Relaxed structures from a DFT study of Te on Sb's site at the intrinsic stacking fault on (111) in GaSb (F-43m)

They can include metastable forms and reference structures, such as a clean host or a free molecule. Learned potentials proposed many of the starting structures, and made any amorphous part.

A guest at one site (Ga96Sb95Te, charge +1), relaxed in r2SCAN:
192
Lattice="13.009 -7.5107 0 0 15.0215 0 0 0 28.3559" pbc="T T T"
Ga 10.831 -3.749 0
Ga 4.423 -0.049 0.023
Ga 6.515 3.762 0.001
Ga 2.169 3.857 0.023
Ga 12.923 7.461 0.024
Ga 2.169 11.255 0.001
Sb 10.834 -3.751 2.648
Sb 8.673 0.003 2.643
Sb 13.006 0 2.643
Sb 6.511 3.76 2.648
Sb 10.842 3.754 2.644
Sb 4.339 7.511 2.644
Sb 8.672 7.513 2.643
Sb 2.168 11.259 2.648
Sb 6.503 11.265 2.644
Sb 0.008 0.005 2.664
Sb 4.328 0.005 2.664
Sb 2.168 3.747 2.664
Ga 12.995 -4.999 3.54
Ga 6.511 -1.255 3.529
Ga 10.84 -1.248 3.534
Ga 4.35 2.512 3.54
Ga 8.676 2.503 3.534
Ga 13.007 2.501 3.534
Ga 2.168 6.268 3.529
Ga 6.506 6.263 3.534
Ga 10.834 6.255 3.529
Ga 4.339 10.013 3.534
Ga 8.67 10.014 3.534
Ga 2.169 13.755 3.54
Sb 8.671 -5.007 6.185
Sb 2.168 -1.253 6.19
Sb 6.502 -1.25 6.182
Sb 10.839 -1.251 6.184
Sb -0.001 2.504 6.189
Sb 4.337 2.504 6.19
Sb 8.673 2.504 6.185
Sb 2.168 6.257 6.181
Sb 6.505 6.26 6.185
Sb 10.842 6.26 6.181
Sb -0.001 10.013 6.185
Sb 4.336 10.013 6.185
Ga 4.338 -2.505 7.069
Ga 8.672 -2.503 7.066
Ga 2.168 1.252 7.07
Ga 6.507 1.252 7.069
Ga 10.841 1.252 7.069
Ga -0.001 5.01 7.068
Ga 4.337 5.01 7.069
Ga 8.674 5.008 7.066
Ga 13.007 5.005 7.069
Ga 2.168 8.762 7.066
Ga 6.505 8.763 7.07
Ga 10.838 8.762 7.068
Sb 10.84 -6.26 9.719
Sb 4.336 -2.504 9.719
Sb 8.671 -2.503 9.717
Sb 2.167 1.252 9.72
Sb 6.504 1.251 9.719
Sb 10.84 1.251 9.72
Sb 0 5.007 9.719
Sb 4.335 5.007 9.719
Sb 8.673 5.007 9.717
Sb 2.168 8.761 9.717
Sb 6.504 8.762 9.72
Sb -0.001 12.518 9.719
Ga 6.505 -3.755 10.605
Ga 10.84 -3.755 10.603
Ga 0 0 10.605
Ga 4.337 0 10.605
Ga 8.673 0 10.605
Ga 2.168 3.756 10.605
Ga 6.505 3.756 10.603
Ga 10.84 3.755 10.605
Ga 0 7.511 10.605
Ga 4.336 7.511 10.605
Ga 8.672 7.51 10.605
Ga 2.168 11.265 10.603
Sb 6.504 -3.755 13.274
Sb 10.84 -3.756 13.272
Sb -0.001 -0.001 13.274
Sb 4.336 0 13.274
Sb 8.672 -0.001 13.274
Sb 2.168 3.755 13.274
Sb 6.504 3.755 13.272
Sb 10.84 3.755 13.274
Sb 0 7.51 13.274
Sb 4.335 7.51 13.274
Sb 8.672 7.51 13.274
Sb 2.168 11.266 13.272
Ga 10.84 -6.259 14.162
Ga 8.672 -2.505 14.163
Ga 13.007 -2.505 14.162
Ga 2.167 1.251 14.162
Ga 6.503 1.251 14.162
Ga 10.839 1.251 14.161
Ga 4.335 5.006 14.162
Ga 8.671 5.006 14.163
Ga 2.167 8.763 14.163
Ga 6.503 8.762 14.161
Ga -0.001 12.517 14.162
Ga 4.335 12.517 14.163
Sb 10.842 -6.259 16.831
Sb 4.338 -2.503 16.832
Sb 8.676 -2.504 16.833
Sb 2.169 1.253 16.832
Sb 6.506 1.252 16.832
Sb 10.842 1.252 16.83
Sb 0.001 5.008 16.831
Sb 4.337 5.009 16.832
Sb 8.672 5.007 16.833
Sb 2.169 8.766 16.833
Sb 6.506 8.763 16.83
Sb 0.001 12.518 16.832
Ga 6.507 -3.755 17.715
Ga 10.845 -3.756 17.717
Ga 0.002 0.001 17.714
Ga 4.338 0.001 17.714
Ga 8.675 0 17.714
Ga 2.17 3.757 17.714
Ga 6.504 3.755 17.718
Ga 10.842 3.756 17.714
Ga 0.002 7.513 17.714
Ga 4.338 7.513 17.715
Ga 8.674 7.511 17.714
Ga 2.17 11.27 17.718
Sb 6.506 -3.756 20.369
Sb 10.842 -3.755 20.373
Sb 4.339 -0.001 20.37
Sb 8.674 0 20.369
Sb 2.169 3.759 20.37
Sb 6.504 3.756 20.374
Sb 10.84 3.754 20.369
Sb 0 7.513 20.369
Sb 4.337 7.513 20.369
Sb 8.672 7.511 20.368
Sb 13.007 7.51 20.37
Sb 2.169 11.268 20.374
Ga 8.674 -5.008 21.25
Ga 6.508 -1.253 21.247
Ga 10.843 -1.25 21.249
Ga 2.169 -1.247 21.246
Ga 0.005 2.502 21.245
Ga 4.334 2.503 21.246
Ga 8.674 2.502 21.25
Ga 2.169 6.263 21.247
Ga 6.504 6.261 21.25
Ga 10.839 6.258 21.247
Ga 0 10.016 21.25
Ga 4.339 10.016 21.25
Sb 8.67 -5.006 23.907
Sb 12.991 -4.995 23.912
Sb 6.512 -1.255 23.905
Sb 10.839 -1.248 23.907
Sb 4.356 2.516 23.912
Sb 8.677 2.504 23.907
Sb 2.169 6.268 23.905
Sb 6.507 6.263 23.908
Sb 10.834 6.255 23.905
Sb -0.001 10.012 23.908
Sb 4.338 10.012 23.908
Sb 2.169 13.748 23.913
Ga 2.169 1.253 24.695
Ga 4.351 -2.508 24.788
Ga 8.678 -2.505 24.796
Ga 6.517 1.244 24.787
Ga 10.842 1.253 24.797
Ga 0.003 5.022 24.786
Ga 4.335 5.023 24.787
Ga 8.669 5.005 24.796
Ga 12.996 5.003 24.787
Ga 2.169 8.77 24.796
Ga 6.506 8.764 24.797
Ga 10.831 8.754 24.786
Sb 10.828 -6.243 27.442
Sb 12.989 -2.5 27.442
Sb 6.517 1.268 27.443
Sb 4.357 5.011 27.442
Sb 0.007 12.499 27.443
Sb 4.329 12.499 27.443
Sb 8.67 -2.501 27.45
Te 2.168 1.253 27.457
Sb 10.841 1.253 27.452
Sb 8.675 5.009 27.451
Sb 2.168 8.76 27.451
Sb 6.505 8.763 27.452
Ga 6.511 -3.756 28.349
Ga 8.677 -0.003 28.349
Ga 10.836 3.755 28.349
Ga 0.001 7.517 28.349
Ga 4.336 7.517 28.349
Ga 8.67 7.508 28.349
